Relaxed structures from a DFT study of these cases:
- the reaction In(Me2amd)2* + H(Me2amd)(g) → In(Me2amd)3* + H* (on O) (Me2amd = N,N'-dimethylacetamidinate) at a top In atom (originally bonded to 5 O) on bare bixbyite In2O3(111)
- the reaction In(Me2amd)3* + 3 H* (on O) → In vacancy holding 3 H + In(Me2amd)3(g) (Me2amd = N,N'-dimethylacetamidinate) at a top In atom (originally bonded to 5 O) on bare bixbyite In2O3(111)
- the reaction In* + 3 H(Me2amd)(g) → In vacancy holding 3 H + In(Me2amd)3(g) (Me2amd = N,N'-dimethylacetamidinate) at a top In atom (originally bonded to 5 O) on bare bixbyite In2O3(111)
- the etch reaction 1/2 In2O3(s) + 3 H(Me2amd)(g) → In(Me2amd)3(g) + 1.5 H2O(g) (Me2amd = N,N'-dimethylacetamidinate) of bulk In2O3 (Ia-3)
- a top In atom (originally bonded to 5 O) carrying 2 Me2amd (the surface has 2 H on its O atoms; Me2amd = N,N'-dimethylacetamidinate) on bare bixbyite In2O3(111)
- a top In atom (originally bonded to 5 O) carrying 3 Me2amd (the surface has 3 H on its O atoms; Me2amd = N,N'-dimethylacetamidinate) on bare bixbyite In2O3(111)

They can include metastable forms and reference structures, such as a clean host or a free molecule. Learned potentials proposed many of the starting structures, and made any amorphous part.

A slab (C12H30In48N6O72), relaxed in r2SCAN+rVV10 with the first 40 atoms held:
168
Lattice="14.3236 0 0 -7.1618 12.4046 0 0 0 27.5" pbc="T T F"
O -0.072 6.263 6
O 1.769 9.211 6
O -1.705 9.331 6
O 3.417 6.011 6.369
O -3.668 6.436 6.37
O 0.243 12.359 6.369
O 10.505 0.03 6.508
O 8.788 2.981 6.468
O 1.933 3.287 6.508
O 5.347 3.3 6.468
O 7.343 6.12 6.468
O 9.039 9.083 6.508
In -0.003 8.268 6.784
In 6.966 1.944 6.857
In 9.152 5.06 6.857
In 5.36 5.396 6.857
In -1.804 5.543 6.966
In 3.259 8.071 6.965
In -1.463 11.191 6.966
In 10.611 2.016 7.104
In 3.6 2.203 7.105
In 1.517 5.307 7.093
In 7.267 8.181 7.105
In -3.327 8.433 7.094
In 1.802 11.065 7.093
In 0.326 2.225 7.333
In -5.4 11.005 7.333
In 5.066 11.575 7.333
O 1.904 0.682 7.372
O 12.775 1.308 7.37
O 6.798 10.41 7.373
O 5.116 0.781 7.595
O 11.085 4.04 7.595
O 5.277 7.579 7.595
O -0.346 4.232 7.854
O 3.665 9.989 7.854
O -3.326 10.585 7.854
O 1.596 7.308 8.069
O -1.633 7.364 8.07
O 0.03 10.133 8.069
O 8.808 5.148 8.95
O 7.23 2.185 8.962
O 5.447 5.024 8.986
O 10.508 1.818 9.246
O 7.48 8.208 9.226
O 3.515 2.394 9.256
O -3.926 8.29 9.337
O 1.934 4.866 9.356
O 1.972 11.658 9.373
O 0.318 1.988 9.466
O -5.616 11.181 9.474
O 5.272 11.687 9.464
In 5.367 1.249 9.763
In 12.581 1.368 9.78
In 10.503 3.972 9.767
In 5.589 7.125 9.756
In 6.841 10.22 9.794
In 2.046 0.873 9.904
In 0.047 4.117 9.992
In 7.192 4.126 9.969
In -3.612 10.339 9.956
In 3.563 10.339 9.963
In 1.721 6.92 10.096
In -2.058 7.433 10.106
In 0.288 10.469 10.127
In 3.791 4.28 10.231
In 8.971 6.981 10.155
In 8.704 1.145 10.259
O -1.605 9.524 10.437
O -1.919 3.418 10.532
O -0.314 6.251 10.482
O 1.878 9 10.464
O 5.181 9.04 10.578
O -3.285 12.385 10.592
O 10.842 5.876 10.696
O 3.771 6.512 10.676
O 6.825 0.05 10.758
O 5.601 3.075 11.03
O 7.11 6.079 10.965
O 8.861 3.231 11.054
O 12.804 0.991 11.841
O 7.12 10.537 11.842
H 5.96 2.721 11.934
O 1.629 1.065 11.988
O -3.897 10.087 12.049
O 3.497 10.708 12.077
O 0.323 3.963 12.175
O 3.198 4.326 12.247
O 9.204 7.528 12.304
O 9.049 0.708 12.378
O -1.942 7.568 12.542
O 0.313 10.214 12.49
In -0.353 6.035 12.605
O 1.472 7.013 12.591
In 2.067 9.142 12.598
In -1.814 9.644 12.563
In -1.581 3.018 12.713
In 10.698 6.064 12.815
In 3.54 6.299 12.8
In 5.331 9.617 12.834
In -3.845 12.249 12.846
In 11.076 0.243 12.917
H 5.446 4.695 12.895
In 7.081 0.009 12.974
In 7.422 6.41 13.039
In 8.61 9.501 12.962
In 7.176 12.374 13.038
O 6.726 2.155 13.134
In 8.856 2.846 13.239
In 2.009 2.889 13.21
O 5.485 5.547 13.358
O -1.954 11.507 13.401
O 10.942 2.298 13.462
O -1.959 4.997 13.456
O 8.961 5.032 13.481
O 3.767 8.27 13.452
O 6.913 8.36 13.604
O 3.691 1.723 13.717
O -5.492 11.358 13.94
O 5.4 11.504 13.908
O -0.021 1.964 14.068
H 2.308 11.26 14.503
H 0.134 4.515 14.552
In 5.391 2.367 14.773
H -0.158 1.921 15.02
N 0.472 12.031 15.106
N 2.059 4.035 15.185
C 0.821 4.79 15.349
H 0.969 5.881 15.319
H 1.3 10.07 15.332
C 1.589 11.135 15.318
N 8.647 2.627 15.459
H 10.026 1.081 15.62
N 6.766 3.946 15.66
H 5.234 5.353 15.797
H 6.837 6.067 15.762
N 5.641 0.491 15.918
C -0.514 12.03 15.993
H 3.574 0.708 16.114
C 9.765 1.998 16.145
C 7.977 3.582 16.086
C 6.252 5.216 16.145
H 10.671 2.614 16.156
H 2.14 11.332 16.244
H -3.047 11.448 16.207
N 3.949 3.216 16.325
C 2.835 3.933 16.273
H 0.283 4.562 16.274
C 4.365 0.067 16.501
H -0.705 9.998 16.671
H 8.62 5.367 17.067
C -0.506 10.991 17.088
H 9.503 1.721 17.172
H 6.26 5.304 17.237
C 8.578 4.297 17.274
H 1.983 5.659 17.255
H 5.378 2.308 17.543
H 9.585 3.954 17.489
C 2.406 4.691 17.516
H 4.341 0.134 17.595
C 4.553 3.013 17.639
H 0.478 10.945 17.556
H -1.245 11.192 17.857
H 4.966 3.926 18.08
H 1.637 4.139 18.064
H 7.961 4.17 18.168
H 3.237 4.858 18.193
H 3.84 2.589 18.354

A slab (C12H30In48N6O72), relaxed in r2SCAN+rVV10 with the first 40 atoms held:
168
Lattice="14.3236 0 0 -7.1618 12.4046 0 0 0 27.5" pbc="T T F"
O -0.072 6.263 6
O 1.769 9.211 6
O -1.705 9.331 6
O 3.417 6.011 6.369
O -3.668 6.436 6.37
O 0.243 12.359 6.369
O 10.505 0.03 6.508
O 8.788 2.981 6.468
O 1.933 3.287 6.508
O 5.347 3.3 6.468
O 7.343 6.12 6.468
O 9.039 9.083 6.508
In -0.003 8.268 6.784
In 6.966 1.944 6.857
In 9.152 5.06 6.857
In 5.36 5.396 6.857
In -1.804 5.543 6.966
In 3.259 8.071 6.965
In -1.463 11.191 6.966
In 10.611 2.016 7.104
In 3.6 2.203 7.105
In 1.517 5.307 7.093
In 7.267 8.181 7.105
In -3.327 8.433 7.094
In 1.802 11.065 7.093
In 0.326 2.225 7.333
In -5.4 11.005 7.333
In 5.066 11.575 7.333
O 1.904 0.682 7.372
O 12.775 1.308 7.37
O 6.798 10.41 7.373
O 5.116 0.781 7.595
O 11.085 4.04 7.595
O 5.277 7.579 7.595
O -0.346 4.232 7.854
O 3.665 9.989 7.854
O -3.326 10.585 7.854
O 1.596 7.308 8.069
O -1.633 7.364 8.07
O 0.03 10.133 8.069
O 7.255 2.167 8.96
O 5.45 5.057 8.965
O 8.799 5.125 8.957
O 10.507 1.815 9.249
O 3.479 2.38 9.244
O 7.483 8.211 9.225
O -3.923 8.287 9.34
O 1.952 4.855 9.366
O 1.973 11.651 9.387
O 0.311 1.983 9.468
O -5.613 11.179 9.477
O 5.271 11.682 9.467
In 5.364 1.3 9.8
In 12.581 1.366 9.777
In 10.499 3.969 9.763
In 5.589 7.12 9.75
In 6.843 10.216 9.791
In 2.047 0.869 9.896
In 0.057 4.112 9.99
In 7.156 4.11 9.985
In -3.605 10.341 9.952
In 3.564 10.329 9.964
In 1.739 6.901 10.092
In 8.97 6.971 10.144
In -2.054 7.426 10.103
In 0.289 10.461 10.123
In 8.703 1.141 10.257
In 3.829 4.248 10.252
O -1.6 9.517 10.443
O -1.92 3.416 10.532
O -0.306 6.249 10.486
O 1.877 8.988 10.467
O 5.181 9.037 10.582
O -3.277 12.384 10.601
O 10.843 5.872 10.696
O 3.779 6.504 10.691
O 6.83 0.048 10.782
O 5.574 3.109 11.007
O 7.12 6.085 10.959
O 8.865 3.222 11.072
O 12.799 0.981 11.841
O 7.123 10.524 11.843
O 1.627 1.057 11.986
O -3.895 10.079 12.047
O 3.487 10.7 12.085
O 0.314 3.954 12.177
H 6.198 2.502 12.305
O 3.154 4.327 12.262
O 9.207 7.521 12.306
O 9.043 0.723 12.41
O 0.317 10.188 12.506
In -0.349 6.027 12.608
O 1.474 7.005 12.619
O -1.939 7.56 12.552
In 2.074 9.114 12.598
In -1.821 9.632 12.564
In -1.575 3.011 12.705
H 5.471 4.675 12.765
In 10.705 6.071 12.814
In 3.549 6.282 12.805
In 5.336 9.601 12.831
In -3.846 12.241 12.83
In 11.084 0.226 12.92
In 7.423 6.401 13.026
In 8.613 9.49 12.962
In -0.058 12.346 12.969
In 7.18 12.362 13.033
O 6.689 2.148 13.132
In 1.991 2.88 13.213
In 8.926 2.859 13.223
O 5.504 5.484 13.307
O -1.952 11.501 13.401
O 10.97 2.279 13.494
O -1.963 4.989 13.456
O 8.972 5.028 13.496
O 3.781 8.252 13.458
O 6.916 8.345 13.61
O 3.677 1.713 13.724
O -5.486 11.349 13.937
O 5.405 11.487 13.909
O -0.019 1.949 14.067
H 2.304 11.272 14.516
H 0.104 4.485 14.568
In 5.317 2.361 14.82
H -0.151 1.912 15.02
N 0.459 12.032 15.112
N 2.021 4.001 15.222
H 0.949 5.858 15.31
C 1.587 11.148 15.332
N 8.544 2.593 15.414
C 0.79 4.769 15.363
H 1.309 10.082 15.356
H 10.009 1.124 15.571
N 6.686 3.936 15.653
H 5.162 5.354 15.689
H 6.767 6.058 15.772
N 5.618 0.479 15.92
C 7.917 3.598 16.023
C -0.527 12.028 15.997
H 3.545 0.666 16.112
C 9.669 1.997 16.121
C 6.152 5.212 16.108
H 10.536 2.661 16.214
H -3.053 11.413 16.181
C 2.784 3.903 16.316
H 0.246 4.565 16.291
H 2.135 11.363 16.256
N 3.897 3.182 16.379
C 4.344 0.03 16.493
H -0.761 10.006 16.686
H 9.631 4.603 16.809
H 9.372 1.661 17.122
C 8.627 4.328 17.138
C -0.516 10.991 17.095
H 6.075 5.286 17.198
H 1.928 5.633 17.288
H 8.109 5.22 17.467
H 0.477 10.914 17.536
H 4.316 0.081 17.587
H 5.317 2.266 17.6
C 2.352 4.668 17.554
C 4.495 2.976 17.695
H -1.228 11.218 17.882
H 8.744 3.663 17.997
H 4.913 3.885 18.14
H 1.584 4.117 18.105
H 3.183 4.839 18.23
H 3.779 2.553 18.407

A slab (C12H30In48N6O72), relaxed in r2SCAN+rVV10 with the first 40 atoms held:
168
Lattice="14.3236 0 0 -7.1618 12.4046 0 0 0 27.5" pbc="T T F"
O -0.072 6.263 6
O 1.769 9.211 6
O -1.705 9.331 6
O 3.417 6.011 6.369
O -3.668 6.436 6.37
O 0.243 12.359 6.369
O 10.505 0.03 6.508
O 8.788 2.981 6.468
O 1.933 3.287 6.508
O 5.347 3.3 6.468
O 7.343 6.12 6.468
O 9.039 9.083 6.508
In -0.003 8.268 6.784
In 6.966 1.944 6.857
In 9.152 5.06 6.857
In 5.36 5.396 6.857
In -1.804 5.543 6.966
In 3.259 8.071 6.965
In -1.463 11.191 6.966
In 10.611 2.016 7.104
In 3.6 2.203 7.105
In 1.517 5.307 7.093
In 7.267 8.181 7.105
In -3.327 8.433 7.094
In 1.802 11.065 7.093
In 0.326 2.225 7.333
In -5.4 11.005 7.333
In 5.066 11.575 7.333
O 1.904 0.682 7.372
O 12.775 1.308 7.37
O 6.798 10.41 7.373
O 5.116 0.781 7.595
O 11.085 4.04 7.595
O 5.277 7.579 7.595
O -0.346 4.232 7.854
O 3.665 9.989 7.854
O -3.326 10.585 7.854
O 1.596 7.308 8.069
O -1.633 7.364 8.07
O 0.03 10.133 8.069
O 7.269 2.163 8.952
O 5.458 5.058 8.967
O 8.788 5.13 8.966
O 3.471 2.379 9.238
O 7.479 8.197 9.232
O 10.511 1.82 9.252
O -3.931 8.281 9.341
O 1.963 4.857 9.382
O 1.974 11.656 9.378
O 0.31 1.985 9.465
O -5.614 11.175 9.474
O 5.275 11.688 9.465
In 5.587 7.122 9.749
In 5.366 1.287 9.788
In 12.582 1.373 9.778
In 10.497 3.97 9.767
In 6.842 10.217 9.791
In 2.046 0.869 9.887
In -3.609 10.335 9.95
In 0.063 4.114 9.987
In 7.148 4.099 9.998
In 3.568 10.34 9.959
In 1.741 6.903 10.098
In -2.06 7.424 10.1
In 0.29 10.461 10.119
In 8.961 6.964 10.155
In 8.703 1.143 10.253
In 3.848 4.236 10.269
O -1.602 9.515 10.436
O -1.915 3.426 10.535
O -0.315 6.247 10.474
O 1.885 8.996 10.455
O 5.183 9.043 10.584
O -3.282 12.377 10.593
O 10.836 5.871 10.704
O 3.793 6.503 10.695
O 6.833 0.042 10.774
O 5.573 3.065 10.982
O 7.079 6.069 11.005
O 8.863 3.227 11.075
O 12.806 0.997 11.841
O 7.124 10.541 11.839
O 1.628 1.073 11.976
O -3.896 10.076 12.047
O 3.492 10.725 12.071
O 0.33 3.967 12.18
H 6.18 2.518 12.331
O 3.206 4.334 12.287
O 9.203 7.523 12.307
O 9.038 0.734 12.409
O -1.942 7.562 12.549
O 0.315 10.19 12.496
In -0.354 6.03 12.592
O 1.482 7.011 12.558
In 2.077 9.132 12.585
In -1.819 9.634 12.556
In -1.563 3.026 12.713
In 10.706 6.07 12.821
In 3.562 6.288 12.793
In 5.336 9.627 12.829
In -3.847 12.243 12.812
In 11.085 0.247 12.912
In 7.436 6.417 13.039
In 8.614 9.509 12.966
In -7.141 12.38 13.03
In -0.06 12.354 12.958
O 6.676 2.153 13.152
In 2.002 2.894 13.202
In 8.913 2.868 13.226
O -1.951 11.506 13.38
O 10.966 2.301 13.475
O -1.954 4.998 13.467
O 8.965 5.035 13.506
O 3.765 8.289 13.463
O 6.935 8.393 13.639
O 3.66 1.7 13.729
O 5.457 5.971 13.777
O -5.483 11.37 13.933
O 5.405 11.51 13.907
O -0.016 1.966 14.07
H 5.419 6.739 14.368
H 1.085 5.625 14.474
H 2.325 11.274 14.49
In 5.288 2.308 14.844
H -0.153 1.915 15.022
N 0.475 12.012 15.098
N 2.088 3.977 15.22
H -0.007 4.487 15.289
C 0.995 4.935 15.321
H 1.34 10.067 15.317
C 1.611 11.135 15.306
N 8.593 2.581 15.423
H 10.005 1.059 15.525
N 6.653 3.802 15.77
N 5.604 0.39 15.897
H 3.518 0.487 16.018
H -3.016 11.258 16.014
C -0.523 11.961 15.968
C 9.725 1.947 16.087
H 10.619 2.579 16.126
C 7.894 3.465 16.124
H 5.046 5.087 16.087
H 1.057 5.574 16.205
H 6.618 5.873 16.221
H 2.158 11.341 16.232
C 2.626 3.567 16.377
C 6.064 4.952 16.44
C -2.833 12.268 16.393
N 3.802 2.966 16.452
H -0.713 9.912 16.6
C -0.505 10.894 17.038
H 9.464 1.622 17.1
H 8.441 5.207 17.233
C 8.497 4.124 17.344
H 0.796 3.912 17.488
H 9.537 3.851 17.482
H 6.033 4.842 17.529
H 0.482 10.834 17.496
H -2.902 12.249 17.486
H 5.345 2.303 17.684
C 1.863 3.811 17.667
C 4.32 2.664 17.78
H -1.238 11.081 17.816
H 2.207 4.718 18.171
H 3.752 1.879 18.293
H 7.941 3.87 18.25
H 2.015 2.986 18.359
H 4.336 3.542 18.434

A slab (C12H30In48N6O72), relaxed in r2SCAN+rVV10 with the first 40 atoms held:
168
Lattice="14.3236 0 0 -7.1618 12.4046 0 0 0 27.5" pbc="T T F"
O -0.072 6.263 6
O 1.769 9.211 6
O -1.705 9.331 6
O 3.417 6.011 6.369
O -3.668 6.436 6.37
O 0.243 12.359 6.369
O 10.505 0.03 6.508
O 8.788 2.981 6.468
O 1.933 3.287 6.508
O 5.347 3.3 6.468
O 7.343 6.12 6.468
O 9.039 9.083 6.508
In -0.003 8.268 6.784
In 6.966 1.944 6.857
In 9.152 5.06 6.857
In 5.36 5.396 6.857
In -1.804 5.543 6.966
In 3.259 8.071 6.965
In -1.463 11.191 6.966
In 10.611 2.016 7.104
In 3.6 2.203 7.105
In 1.517 5.307 7.093
In 7.267 8.181 7.105
In -3.327 8.433 7.094
In 1.802 11.065 7.093
In 0.326 2.225 7.333
In -5.4 11.005 7.333
In 5.066 11.575 7.333
O 1.904 0.682 7.372
O 12.775 1.308 7.37
O 6.798 10.41 7.373
O 5.116 0.781 7.595
O 11.085 4.04 7.595
O 5.277 7.579 7.595
O -0.346 4.232 7.854
O 3.665 9.989 7.854
O -3.326 10.585 7.854
O 1.596 7.308 8.069
O -1.633 7.364 8.07
O 0.03 10.133 8.069
O 7.263 2.168 8.956
O 5.444 5.055 8.97
O 8.797 5.114 8.957
O 10.498 1.816 9.243
O 3.481 2.375 9.242
O 7.48 8.216 9.234
O 1.954 4.857 9.365
O -3.927 8.289 9.352
O 1.976 11.654 9.387
O 0.315 1.979 9.469
O -5.604 11.159 9.473
O 5.278 11.682 9.462
In 5.386 1.308 9.777
In 12.572 1.381 9.774
In 10.51 3.959 9.776
In 5.581 7.121 9.758
In 6.846 10.232 9.812
In 2.052 0.855 9.857
In -3.603 10.331 9.946
In 0.044 4.121 9.988
In 7.149 4.108 9.988
In 3.572 10.341 9.967
In 1.742 6.899 10.097
In 8.966 6.95 10.127
In -2.058 7.424 10.101
In 0.292 10.461 10.123
In 8.707 1.143 10.261
In 3.815 4.235 10.279
O -1.917 3.412 10.55
O -0.313 6.276 10.468
O 1.887 8.995 10.456
O -1.615 9.526 10.456
O -3.236 12.369 10.545
O 5.204 9.051 10.61
O 10.841 5.869 10.689
O 3.783 6.493 10.712
O 6.836 0.046 10.785
O 5.573 3.094 11.008
O 7.114 6.083 10.962
O 8.856 3.223 11.079
O 12.73 0.958 11.806
O 1.682 0.914 11.949
O 7.159 10.593 11.885
O 0.332 4.023 12.129
O -3.934 10.152 12.087
O 3.483 10.703 12.093
H 6.188 2.479 12.327
O 3.153 4.275 12.301
O 9.218 7.496 12.281
O 9.038 0.728 12.413
O -1.962 7.564 12.547
O 0.321 10.177 12.508
In -0.361 6.024 12.588
O 1.473 7.011 12.577
In 2.086 9.103 12.587
In -1.81 9.623 12.572
In -3.744 12.304 12.715
In -1.485 2.979 12.81
H 5.467 4.662 12.847
In 10.713 6.031 12.81
In 3.531 6.246 12.827
In 5.328 9.618 12.846
In 11.069 0.238 12.936
In 8.594 9.432 12.869
In -0.042 0.083 13.036
In 7.416 6.383 13.026
In -0.037 12.34 12.972
O 6.666 2.122 13.158
In 8.934 2.86 13.232
In 1.897 2.854 13.265
O 5.502 5.497 13.345
O -1.939 11.493 13.4
O 10.97 2.291 13.489
O -1.952 4.99 13.472
O 8.966 5.03 13.501
O 3.79 8.236 13.451
O 6.931 8.351 13.602
O 3.625 1.683 13.767
O 5.408 11.486 13.916
O 0.048 1.975 13.967
O -5.498 11.298 14.053
H 0.965 5.558 14.51
H 2.329 11.272 14.499
In 5.276 2.324 14.849
H -5.503 11.358 15.014
N 0.484 12.019 15.114
N 2.145 4.037 15.255
C 1.628 11.154 15.329
N 8.565 2.631 15.425
H 0.019 4.313 15.357
C 0.96 4.878 15.369
H 1.363 10.086 15.372
H 9.987 1.129 15.636
N 6.636 3.886 15.659
H 5.024 5.195 15.819
N 5.625 0.42 15.92
H 6.584 5.998 15.882
C 7.874 3.582 16.046
C -0.498 11.995 16.001
H 3.554 0.557 16.121
C 9.704 2.055 16.131
H 10.596 2.69 16.118
H -2.998 11.307 16.127
C 6.037 5.098 16.196
H 0.968 5.533 16.243
H 2.187 11.389 16.241
C 2.68 3.617 16.403
N 3.868 3.026 16.467
C -2.795 12.326 16.475
H -0.715 9.975 16.709
H 8.431 5.42 16.975
C -0.461 10.963 17.105
H 9.447 1.809 17.167
C 8.479 4.352 17.196
H 5.998 5.107 17.291
H 9.516 4.086 17.364
H 0.845 3.802 17.521
H 0.543 10.888 17.521
H -2.826 12.33 17.57
H 5.473 2.463 17.668
C 1.917 3.834 17.696
C 4.438 2.788 17.786
H -1.152 11.195 17.908
H 7.916 4.194 18.119
H 2.159 4.802 18.144
H 3.919 2.002 18.348
H 2.165 3.069 18.427
H 4.445 3.689 18.409
